Relaxed structures from a DFT study of interstitial O near the interface of amorphous Al2O3 on amorphous InGaZnO4

They can include metastable forms and reference structures, such as a clean host or a free molecule. Learned potentials proposed many of the starting structures, and made any amorphous part.

A periodic cell (Al52Ga20In20O159Zn20), relaxed in r2SCAN:
271
Lattice="11 0 0 0 11 0 0 0 25.6374" pbc="T T T"
O 7.585 9.49 0.242
Ga 8.324 3.754 0.315
O 0.288 9.92 0.259
In 2.592 3.957 0.501
Zn 6.943 0.258 0.668
Zn 3.571 0.535 0.669
O 5.747 7.203 0.765
Ga 5.712 5.306 1.091
O 8.989 5.324 1.123
In 3.595 7.511 1.094
In 9.417 9.09 1.061
O 5.853 3.234 1.189
In 10.958 6.145 1.178
O 1.394 7.718 1.178
O 3.856 5.383 1.353
O 3.097 2.199 1.642
O 9.105 2.661 1.618
Zn 0.006 2.898 1.638
O 3.345 9.825 1.616
O 0.433 0.975 1.753
Zn 1.47 9.642 1.856
O 0.939 4.478 2.196
O 5.831 0.286 2.361
O 8.797 10.611 2.468
Ga 5.793 2.119 2.576
O 9.629 7.558 2.566
O 6.402 5.542 2.899
Zn 8.455 5.822 2.964
Ga 10.367 0.319 3.079
O 4.276 7.697 3.115
Ga 2.842 2.025 3.431
Zn 8.842 2.89 3.502
O 0.39 9.739 3.508
In 4.272 9.88 3.499
O 7.152 2.101 3.836
O 1.013 6.713 3.765
O 4.589 2.692 3.894
Zn 4.961 4.7 3.968
Ga 1.323 4.867 3.986
Ga 10.715 8.004 4.001
In 7.366 10.915 4.111
O 2.93 0.377 4.191
O 9.349 4.551 4.276
Zn 2.84 7.126 4.27
In 6.031 7.315 4.279
O 1.635 2.999 4.369
O 10.095 1.475 4.488
O 6.02 9.379 4.472
O 3.186 5.194 4.587
O 7.923 6.9 5.02
Zn 1.596 10.224 5.02
O 2.925 8.841 5.134
Ga 5.717 2.424 5.49
O 6.15 4.238 5.545
O 8.745 10.044 5.463
Zn 0.11 2.933 5.648
O 10.65 8.144 5.817
O 6.572 0.885 5.932
O 0.827 4.874 5.914
In 8.251 4.985 5.964
O 5.06 6.821 6.12
In 2.779 4.037 6.385
In 9.732 0.541 6.459
O 4.143 2.335 6.591
In 8.638 8.238 6.603
Zn 0.253 6.499 6.722
O 0.778 10.751 6.699
In 3.855 8.272 6.915
O 9.711 2.621 7.035
Zn 2.74 0.916 7.067
O 1.489 2.499 7.168
Zn 5.63 5.374 7.349
O 4.124 10.38 7.303
O 9.379 6.29 7.391
O 1.718 7.628 7.587
In 6.305 10.822 7.656
O 7.41 4.413 7.804
O 7.007 8.823 7.801
Ga 0.75 9.235 7.784
O 8.401 0.404 8.12
O 3.974 4.512 8.055
In 8.074 2.543 8.515
Ga 4.388 2.698 8.546
O 6.055 1.867 8.639
O 10.071 9.018 8.586
In 0.216 3.034 8.761
Zn 8.529 5.492 9.02
O 4.153 8.286 9.021
O 3.303 1.155 9.096
O 5.899 6.106 9.248
O 1.875 9.754 9.236
Ga 3.804 10.174 9.206
Zn 2.201 7.581 9.546
O 10.896 1.14 9.58
In 6.269 8.137 9.631
O 9.437 3.806 9.661
O 5.624 10.373 9.828
In 9.329 10.894 9.947
Zn 1.611 0.513 10.027
O 1.666 3.867 9.991
Ga 9.953 7.877 10.1
O 8.278 7.054 10.199
Ga 4.625 5.279 10.258
O 4.513 3.416 10.374
O 0.445 6.885 10.36
Zn 6.111 1.265 10.531
O 8.055 1.488 10.559
O 3.147 6.388 10.759
Ga 2.867 2.979 11.173
O 9.724 9.347 11.261
O 3.25 9.341 11.522
In 1.12 5.243 11.559
O 2.199 1.343 11.65
In 9.197 2.783 11.728
Zn 7.537 6.22 11.914
Ga 4.204 7.492 11.91
O 5.399 5.939 11.98
O 5.813 8.532 11.954
O 5.21 1.254 12.192
Zn 4.793 10.379 12.156
O 0.03 3.481 12.294
O 8.19 4.52 12.379
O 2.797 4.205 12.531
O 10.109 0.961 12.739
Ga 0.909 1.295 12.941
Ga 2.102 9.104 12.96
O 8.271 7.708 13.143
Ga 9.703 8.946 13.067
O 0.469 8.241 13.308
Zn 4.376 4.804 13.357
O 3.242 7.663 13.468
O 0.449 5.572 13.552
Ga 5.942 2.032 13.653
O 7.803 2.16 13.693
Ga 6.64 8.341 13.695
O 1.621 10.683 13.775
O 5.916 3.839 13.952
Al 7.785 4.048 14.034
O 6.823 10.202 14.044
Al 0.104 3.921 14.098
O 5.28 10.197 14.112
O 0.992 2.38 14.375
Al 0.582 6.943 14.562
O 9.537 9.93 14.585
In 9.338 1.086 14.782
O 9.449 3.715 14.837
O 7.492 5.581 15.003
O 4.138 5.696 15.207
Al 3.609 7.478 15.249
O 5.738 7.612 15.174
O 5.435 1.522 15.4
O 3.164 9.271 15.49
Al 1.851 10.459 15.517
O 1.965 6.733 15.579
O 10.201 7.25 15.581
Al 6.261 10.97 15.644
O 3.103 3.38 15.831
Al 5.838 5.72 15.779
O 0.706 4.244 15.981
Al 2.459 5.037 16.049
Al 1.448 2.475 16.12
Al 8.629 6.513 16.062
Al 9.846 8.986 16.074
O 7.899 0.346 16.235
O 2.266 0.913 16.34
Al 4.637 2.779 16.44
O 8.2 8.274 16.352
O 0.486 9.693 16.383
O 10.553 1.863 16.513
Al 9.816 3.558 16.68
O 5.752 4.155 16.756
O 5.623 9.783 16.759
Al 6.537 8.243 16.975
Al 3.966 9.357 17.086
O 8.08 2.843 17.245
O 8.966 5.152 17.164
O 4.017 7.602 17.213
O 6.71 6.41 17.325
Al 7.295 4.375 17.615
Al 7.934 1.189 17.786
O 2.529 5.26 17.813
O 4.308 1.964 17.951
O 2.821 10.185 17.999
O 1.574 2.593 18.056
Al 1.044 9.615 18.125
Al 2.671 1.04 18.222
Al 2.826 6.913 18.37
O 10.343 3.525 18.494
O 1.404 7.935 18.494
O 6.493 0.594 18.606
O 10.232 9.12 18.582
Al 10.894 1.799 18.671
Al 1.216 4.321 18.673
O 6.806 8.524 18.714
O 9.315 0.821 18.814
O 0.876 0.241 18.858
O 0.16 5.741 18.926
Al 9.487 5.06 19.221
Al 7.245 6.822 19.165
O 7.5 4.786 19.322
O 8.991 6.851 19.296
Al 10.747 7.448 19.264
Al 5.136 1.573 19.509
Al 6.356 10.057 19.659
Al 9.443 10.278 19.691
O 4.693 9.342 19.882
O 3.377 0.963 19.965
O 3.49 6.753 19.981
O 5.979 6.427 20.346
O 1.946 4.237 20.355
O 0.463 1.944 20.467
O 6.004 2.88 20.463
O 7.931 10.053 20.511
Al 0.956 0.213 20.75
Al 6.173 4.681 20.812
O 5.675 0.434 20.886
Al 4.908 7.82 20.858
O 2.062 9.773 20.873
Al 3.767 10.475 20.93
O 9.773 4.733 20.954
O 0.133 7.507 20.999
Al 2.969 5.508 21.095
O 10.407 10.414 21.119
Al 1.333 3.013 21.498
O 4.404 4.633 21.694
Al 6.619 1.707 21.831
Al 0.052 5.811 21.817
Al 1.686 8.178 21.807
O 6.223 8.577 21.88
O 3.574 8.176 22.087
O 1.802 6.264 22.176
Al 7.58 9.585 22.185
O 8.285 2.366 22.263
O 7.208 4.894 22.328
Al 8.891 4.215 22.414
O 2.717 2.471 22.533
O 1.012 0.48 22.557
O 0.433 3.973 22.643
O 3.909 10.93 22.75
Al 4.164 3.4 22.942
Al 10.61 10.243 22.902
O 9.083 9.087 23.032
O 7.029 0.118 23.056
O 5.642 2.446 23.144
O 9.793 5.958 23.105
Al 2.503 0.848 23.305
O 0.778 8.865 23.302
Al 6.602 5.783 23.749
Al 4.17 7.919 23.693
O 5.034 6.438 23.782
Al 9.284 7.473 23.797
Al 5.378 10.809 23.758
Al 8.696 1.704 23.876
O 10.012 0.54 24.212
O 9.33 3.549 24.228
Al 0.118 3.934 24.339
O 7.61 7.159 24.286
O 5.307 9.154 24.407
O 4.078 3.493 24.709
O 2.827 8.037 24.812
O 2.168 0.527 24.968
Al 5.733 2.663 25.032
Al 1.056 8.396 25.037
O 6.722 4.608 25.124
O 5.212 0.833 25.23
O 7.519 1.964 25.203
O 1.006 5.151 25.231
O 10.287 7.663 25.259
Al 6.556 8.22 25.253
O 0.614 2.581 25.357
Al 0.464 0.749 25.505

A periodic cell (Al52Ga20In20O159Zn20), relaxed in r2SCAN:
271
Lattice="11 0 0 0 11 0 0 0 25.6374" pbc="T T T"
O 7.58 9.481 0.218
O 0.28 9.911 0.242
Ga 8.304 3.757 0.319
In 2.571 3.942 0.497
Zn 6.945 0.251 0.679
Zn 3.547 0.531 0.666
O 5.708 7.189 0.672
Ga 5.691 5.298 1.088
O 8.963 5.332 1.115
In 3.572 7.505 1.084
O 1.385 7.713 1.138
In 9.412 9.081 1.059
O 5.842 3.22 1.182
In 10.946 6.137 1.177
O 3.836 5.38 1.314
O 3.075 2.192 1.635
O 9.082 2.663 1.614
Zn 10.987 2.883 1.645
O 3.341 9.801 1.581
O 0.401 0.959 1.744
Zn 1.463 9.636 1.85
O 0.926 4.463 2.189
O 5.82 0.277 2.345
O 9.64 7.541 2.547
O 8.792 10.593 2.464
Ga 5.797 2.107 2.581
O 6.378 5.539 2.88
Zn 8.438 5.811 2.98
Ga 10.364 0.293 3.097
O 4.273 7.68 3.099
Ga 2.831 2.011 3.431
Zn 8.844 2.868 3.515
O 0.397 9.719 3.507
In 4.266 9.861 3.479
O 1.037 6.701 3.729
O 7.156 2.071 3.834
O 4.582 2.664 3.896
Zn 4.97 4.676 3.987
Ga 1.324 4.854 3.986
Ga 10.728 7.977 3.989
O 2.896 0.339 4.129
In 7.365 10.902 4.13
O 9.334 4.537 4.277
Zn 2.857 7.106 4.296
In 6.008 7.301 4.308
O 1.621 2.983 4.368
O 6.017 9.365 4.448
O 10.091 1.456 4.496
O 3.187 5.168 4.582
O 7.905 6.866 5.009
Zn 1.601 10.203 5.048
O 2.942 8.829 5.141
Ga 5.684 2.399 5.518
O 6.146 4.206 5.547
O 8.752 10.043 5.475
Zn 0.104 2.922 5.668
O 10.626 8.1 5.793
O 6.537 0.855 5.939
O 0.827 4.873 5.91
In 8.249 4.956 5.985
O 5.023 6.808 6.135
In 2.77 4.015 6.398
In 9.728 0.534 6.498
O 4.12 2.305 6.615
In 8.632 8.218 6.596
Zn 0.245 6.494 6.744
O 0.774 10.726 6.723
O 9.682 2.624 7.036
In 3.843 8.283 6.954
Zn 2.721 0.899 7.164
O 1.468 2.489 7.192
Zn 5.613 5.375 7.383
O 9.366 6.272 7.402
O 4.079 10.37 7.381
O 1.7 7.639 7.609
In 6.284 10.801 7.676
O 7.386 4.41 7.82
O 6.981 8.782 7.762
Ga 0.751 9.25 7.863
O 8.383 0.396 8.147
O 3.964 4.492 8.052
In 8.044 2.534 8.547
Ga 4.389 2.695 8.586
O 10.059 9.017 8.62
O 6.04 1.845 8.682
In 0.196 3.038 8.792
Zn 8.498 5.498 9.049
O 4.143 8.262 9.059
O 3.307 1.153 9.17
O 5.893 6.097 9.281
O 1.864 9.742 9.314
Ga 3.81 10.141 9.335
O 10.885 1.114 9.541
Zn 2.202 7.554 9.568
In 6.277 8.136 9.636
O 9.407 3.798 9.67
O 5.686 10.327 9.785
O 1.657 3.866 10.01
In 9.311 10.9 9.99
Zn 1.591 0.515 10.069
Ga 9.948 7.891 10.149
O 8.268 7.074 10.228
Ga 4.642 5.284 10.336
O 4.51 3.423 10.4
O 0.439 6.887 10.374
Zn 6.094 1.157 10.581
O 8.037 1.486 10.601
O 3.151 6.402 10.811
Ga 2.861 2.969 11.189
O 9.728 9.361 11.314
In 1.151 5.268 11.58
O 3.33 9.407 11.556
O 2.136 1.366 11.68
In 9.164 2.813 11.761
O 5.4 5.945 12.024
Zn 7.515 6.297 11.982
Ga 4.228 7.513 11.96
O 5.828 8.534 12.018
O 5.195 1.202 12.254
O 10.955 3.6 12.305
O 8.158 4.573 12.383
O 2.821 4.204 12.535
Zn 4.869 10.331 12.564
O 10.102 0.97 12.782
Ga 0.899 1.278 13.015
Ga 2.137 9.15 12.953
Ga 9.738 8.975 13.138
O 8.301 7.748 13.225
O 0.51 8.27 13.305
Zn 4.381 4.796 13.392
O 3.257 7.691 13.513
O 0.612 5.612 13.616
Ga 5.985 2.025 13.664
O 7.842 2.221 13.698
Ga 6.711 8.515 13.757
O 1.63 10.7 13.822
O 5.922 3.838 13.977
Al 7.781 4.095 14.038
O 6.704 10.324 13.97
Al 0.097 3.988 14.097
O 1.013 2.471 14.349
Al 0.688 7.014 14.588
O 4.385 10.123 14.568
O 9.624 9.898 14.706
In 9.219 0.983 14.786
O 9.451 3.849 14.853
O 7.486 5.615 15.02
O 4.166 5.744 15.244
O 5.762 7.669 15.22
Al 3.737 7.545 15.314
O 5.398 1.515 15.37
O 3.367 9.395 15.36
O 10.293 7.234 15.619
Al 1.963 10.519 15.554
Al 6.08 10.868 15.557
O 2.044 6.855 15.667
O 3.117 3.437 15.816
Al 5.858 5.746 15.813
O 0.722 4.296 16.017
Al 2.483 5.093 16.04
Al 8.717 6.489 15.999
Al 1.45 2.548 16.085
O 7.759 0.318 16.212
Al 9.935 8.952 16.212
O 2.286 1.012 16.309
O 0.649 9.617 16.339
Al 4.643 2.787 16.397
O 8.263 8.211 16.38
O 10.546 1.885 16.48
Al 9.786 3.559 16.662
O 5.757 4.155 16.748
O 5.628 9.752 16.861
Al 6.611 8.248 16.969
O 8.064 2.829 17.241
O 8.936 5.162 17.185
O 3.97 7.675 17.297
O 6.637 6.418 17.381
Al 7.282 4.361 17.616
Al 7.866 1.155 17.748
O 2.53 5.248 17.817
O 2.824 10.23 17.831
O 4.331 1.981 17.93
Al 4.252 9.319 17.858
O 1.567 2.604 18.041
Al 1.108 9.617 18.069
Al 2.687 1.09 18.156
Al 2.764 6.891 18.35
O 10.191 9.109 18.396
O 10.336 3.533 18.475
Al 10.883 1.796 18.59
Al 1.177 4.323 18.623
O 1.404 7.973 18.57
O 6.492 0.556 18.682
O 9.315 0.816 18.715
O 0.863 0.22 18.807
O 6.811 8.515 18.752
O 0.141 5.766 18.859
Al 9.479 5.065 19.195
Al 7.23 6.794 19.163
Al 10.722 7.453 19.24
O 7.483 4.771 19.329
O 8.974 6.856 19.326
Al 5.142 1.546 19.482
Al 9.492 10.299 19.595
O 4.598 9.35 19.657
Al 6.409 9.992 19.803
O 3.36 0.949 19.91
O 3.482 6.745 19.956
O 1.887 4.26 20.334
O 0.45 1.93 20.418
O 5.973 6.409 20.371
O 6.012 2.829 20.465
O 8.027 10.19 20.512
Al 0.982 0.215 20.691
Al 6.171 4.643 20.801
Al 4.87 7.784 20.765
O 2.097 9.784 20.839
O 5.583 0.375 20.9
O 9.787 4.727 20.926
Al 3.782 10.511 20.94
O 0.133 7.5 20.972
O 10.474 10.333 21.028
Al 2.961 5.484 21.067
Al 1.294 3.009 21.462
O 6.223 8.796 21.493
O 4.387 4.583 21.645
Al 6.614 1.678 21.828
Al 0.062 5.808 21.797
Al 1.685 8.192 21.764
O 3.62 8.239 22.02
Al 7.616 9.637 22.141
O 1.825 6.288 22.155
O 8.283 2.353 22.253
O 7.209 4.865 22.31
Al 8.899 4.207 22.387
O 0.993 0.482 22.507
O 2.687 2.469 22.499
O 0.423 3.974 22.632
Al 10.62 10.242 22.841
O 3.872 10.944 22.761
Al 4.144 3.373 22.92
O 7.007 0.117 23.022
O 9.082 9.086 22.986
O 5.619 2.412 23.133
O 9.793 5.959 23.073
Al 2.462 0.859 23.295
O 0.782 8.868 23.268
O 5.04 6.443 23.621
Al 4.15 7.908 23.648
Al 6.593 5.76 23.721
Al 5.357 10.832 23.741
Al 9.284 7.472 23.765
Al 8.709 1.725 23.875
O 10.008 0.534 24.177
O 9.318 3.555 24.215
O 7.59 7.17 24.205
Al 0.106 3.931 24.333
O 5.357 9.129 24.265
O 4.059 3.477 24.688
O 2.827 8.038 24.772
O 2.142 0.53 24.955
Al 5.716 2.648 25.028
Al 1.046 8.396 25.013
O 6.697 4.608 25.109
O 5.2 0.814 25.23
O 7.508 1.958 25.186
O 0.993 5.148 25.22
O 10.273 7.663 25.23
Al 6.558 8.222 25.21
O 0.587 2.574 25.349
Al 0.44 0.74 25.503

A periodic cell (Al52Ga20In20O159Zn20), relaxed in r2SCAN:
271
Lattice="11 0 0 0 11 0 0 0 25.6374" pbc="T T T"
O 7.594 9.486 0.24
Ga 8.291 3.741 0.331
O 0.289 9.922 0.259
In 2.576 3.948 0.503
Zn 6.923 0.249 0.657
Zn 3.577 0.524 0.684
O 5.72 7.182 0.658
Ga 5.704 5.298 1.094
O 8.981 5.314 1.093
In 3.591 7.51 1.081
O 1.402 7.715 1.127
In 9.426 9.091 1.093
O 5.881 3.222 1.183
In 10.958 6.141 1.162
O 3.849 5.385 1.316
O 3.105 2.197 1.62
O 9.072 2.643 1.62
O 3.369 9.781 1.572
Zn 10.973 2.886 1.656
O 0.415 0.971 1.767
Zn 1.497 9.633 1.848
O 0.932 4.462 2.163
O 5.787 0.273 2.288
O 9.673 7.514 2.543
O 8.841 10.556 2.55
Ga 5.82 2.084 2.567
O 6.42 5.543 2.875
Zn 8.473 5.779 2.962
Ga 10.417 0.287 3.143
O 4.353 7.691 3.086
Ga 2.877 2.001 3.414
Zn 8.855 2.823 3.532
O 0.441 9.699 3.501
In 4.349 9.871 3.451
O 1.114 6.704 3.682
O 7.168 2.015 3.832
O 4.622 2.662 3.879
Ga 1.365 4.858 3.946
Zn 5.028 4.671 3.999
Ga 10.781 7.944 3.97
O 2.945 0.325 4.106
In 7.49 10.898 4.247
O 1.655 2.981 4.32
O 9.345 4.508 4.258
Zn 2.932 7.102 4.276
In 6.088 7.316 4.301
O 6.104 9.384 4.432
O 10.098 1.43 4.543
O 3.23 5.165 4.541
O 7.972 6.885 5.033
Zn 1.664 10.153 5.011
O 3.033 8.817 5.127
Ga 5.74 2.366 5.498
O 6.203 4.174 5.536
Zn 0.095 2.893 5.595
O 8.837 10.074 5.649
O 0.835 4.854 5.847
O 10.708 8.069 5.763
O 6.641 0.871 6.001
In 8.281 4.963 5.971
O 5.1 6.787 6.115
In 2.776 3.98 6.312
O 4.129 2.265 6.526
In 9.851 0.496 6.741
Zn 0.321 6.473 6.726
In 8.741 8.206 6.667
O 0.911 10.688 6.715
In 3.942 8.27 6.934
O 9.69 2.619 7.046
Zn 2.736 0.867 7.062
O 1.471 2.465 7.096
O 4.189 10.373 7.328
Zn 5.633 5.359 7.393
O 9.443 6.219 7.385
O 1.813 7.597 7.579
In 6.394 10.795 7.738
O 7.418 4.425 7.814
O 7.032 8.77 7.815
Ga 0.853 9.194 7.832
O 3.959 4.465 7.957
O 8.425 0.386 8.343
In 8.043 2.549 8.53
Ga 4.378 2.686 8.464
O 10.145 8.876 8.456
O 6.034 1.857 8.591
In 0.211 3.03 8.693
Zn 8.546 5.497 9.024
O 4.227 8.302 9.037
O 3.288 1.164 9.076
Ga 3.864 10.184 9.225
O 10.918 1.016 9.262
O 5.899 6.045 9.3
O 1.95 9.707 9.316
Zn 2.257 7.553 9.55
In 6.303 8.085 9.649
O 9.468 3.818 9.663
O 1.606 3.887 9.932
O 5.638 10.41 9.909
Zn 1.591 0.5 9.99
Ga 9.971 7.893 10.041
O 8.304 7.04 10.213
In 9.352 0.162 10.327
O 4.535 3.357 10.314
Ga 4.679 5.234 10.399
O 0.461 6.891 10.355
Zn 5.977 1.4 10.53
O 7.917 1.719 10.617
O 3.225 6.419 10.732
Ga 2.832 2.977 11.046
O 9.708 9.323 11.222
O 2.134 1.385 11.598
In 1.135 5.282 11.561
In 9.187 2.974 11.697
O 3.414 9.328 11.772
Zn 7.501 6.31 11.972
Ga 4.227 7.466 11.97
O 5.918 8.42 11.965
O 5.43 5.867 12.063
Zn 5.08 10.292 12.207
O 10.073 0.932 12.279
O 5.204 1.199 12.259
O 2.872 4.311 12.278
O 0.067 3.479 12.355
O 8.193 4.616 12.469
Ga 0.821 1.269 12.858
Ga 9.791 8.934 13.024
O 8.311 7.756 13.23
Ga 2.296 9.124 13.246
O 0.539 8.273 13.338
Zn 4.315 4.784 13.463
O 3.251 7.358 13.495
O 0.433 5.568 13.582
Ga 6.006 1.97 13.666
O 7.873 2.166 13.732
Ga 6.692 8.438 13.776
O 1.49 10.762 13.777
O 5.907 3.771 14.024
Al 0.032 3.932 14.142
Al 7.744 4.077 14.087
O 6.314 10.201 14.054
O 0.418 2.125 14.449
O 2.807 3.696 14.517
Al 0.61 6.969 14.545
O 9.52 9.994 14.506
In 9.376 1.102 14.788
O 9.377 3.816 14.932
O 7.44 5.606 15.05
O 3.048 9.248 15.076
O 5.738 7.63 15.237
Al 3.599 7.519 15.311
O 5.403 1.433 15.387
O 4.128 5.718 15.395
O 10.198 7.268 15.547
Al 1.862 10.463 15.523
O 1.924 6.753 15.65
Al 6.251 10.902 15.669
Al 5.816 5.754 15.851
O 3.092 3.296 15.963
O 0.674 4.17 15.964
Al 2.417 5.038 15.962
Al 8.656 6.508 16.016
Al 9.815 9.007 15.977
O 7.887 0.32 16.244
Al 1.175 2.4 16.163
O 2.165 0.978 16.286
O 8.191 8.269 16.338
Al 4.748 2.719 16.433
O 0.425 9.716 16.352
O 10.436 1.873 16.684
Al 9.702 3.571 16.75
O 5.749 4.136 16.788
O 5.535 9.759 16.794
Al 6.524 8.238 16.945
O 8.913 5.191 17.213
O 8.015 2.845 17.309
O 3.907 7.692 17.263
O 6.634 6.413 17.401
Al 7.257 4.399 17.665
O 2.726 10.203 17.744
Al 7.899 1.164 17.809
O 2.454 5.218 17.765
Al 4.172 9.328 17.839
O 4.284 1.946 17.92
Al 2.611 1.054 18.15
O 1.516 2.595 18.061
Al 0.971 9.622 18.069
Al 2.699 6.872 18.3
O 10.305 3.567 18.539
O 1.359 7.972 18.524
O 6.464 0.546 18.641
O 10.194 9.134 18.6
Al 10.839 1.816 18.688
Al 1.151 4.327 18.661
O 6.754 8.528 18.72
O 0.846 0.238 18.845
O 9.278 0.855 18.853
O 0.126 5.782 18.919
Al 7.207 6.826 19.183
Al 9.461 5.095 19.259
Al 10.702 7.482 19.291
O 7.474 4.788 19.37
O 8.946 6.874 19.363
Al 5.107 1.533 19.481
O 4.546 9.359 19.63
Al 9.468 10.318 19.696
Al 6.37 9.986 19.803
O 3.329 0.925 19.893
O 3.442 6.74 19.911
O 1.897 4.248 20.339
O 5.991 2.824 20.449
O 5.935 6.414 20.36
O 0.439 1.945 20.47
O 7.976 10.177 20.532
Al 0.961 0.222 20.738
Al 4.823 7.783 20.735
Al 6.149 4.648 20.808
O 5.558 0.374 20.88
O 2.061 9.781 20.858
Al 3.747 10.5 20.943
O 9.776 4.735 20.974
O 0.112 7.506 21.02
Al 2.951 5.495 21.056
O 10.433 10.398 21.12
Al 1.311 3.018 21.492
O 6.18 8.794 21.468
O 4.378 4.592 21.636
Al 6.6 1.675 21.824
Al 0.059 5.809 21.84
Al 1.662 8.196 21.79
O 3.603 8.237 22.009
O 1.828 6.293 22.158
Al 7.579 9.617 22.156
O 8.268 2.353 22.256
O 7.191 4.875 22.313
Al 8.871 4.208 22.412
O 2.704 2.47 22.509
O 1.004 0.493 22.55
O 0.455 3.998 22.651
O 3.863 10.936 22.758
Al 4.148 3.395 22.926
Al 10.607 10.261 22.901
O 6.977 0.112 23.007
O 9.053 9.089 23.009
O 5.619 2.43 23.122
O 9.792 5.959 23.116
Al 2.476 0.869 23.323
O 0.768 8.877 23.292
O 5.025 6.436 23.606
Al 4.152 7.909 23.637
Al 6.581 5.768 23.728
Al 5.345 10.828 23.737
Al 9.28 7.479 23.788
Al 8.717 1.736 23.878
O 10.003 0.54 24.206
O 9.321 3.549 24.209
O 7.581 7.175 24.205
Al 0.107 3.941 24.344
O 5.371 9.125 24.256
O 4.067 3.493 24.692
O 2.836 8.052 24.765
O 2.157 0.541 24.982
Al 5.721 2.661 25.021
Al 1.055 8.405 25.026
O 6.698 4.607 25.101
O 5.196 0.826 25.205
O 7.507 1.956 25.177
O 1.008 5.159 25.212
O 10.27 7.68 25.248
Al 6.57 8.232 25.22
O 0.584 2.582 25.359
Al 0.455 0.75 25.531
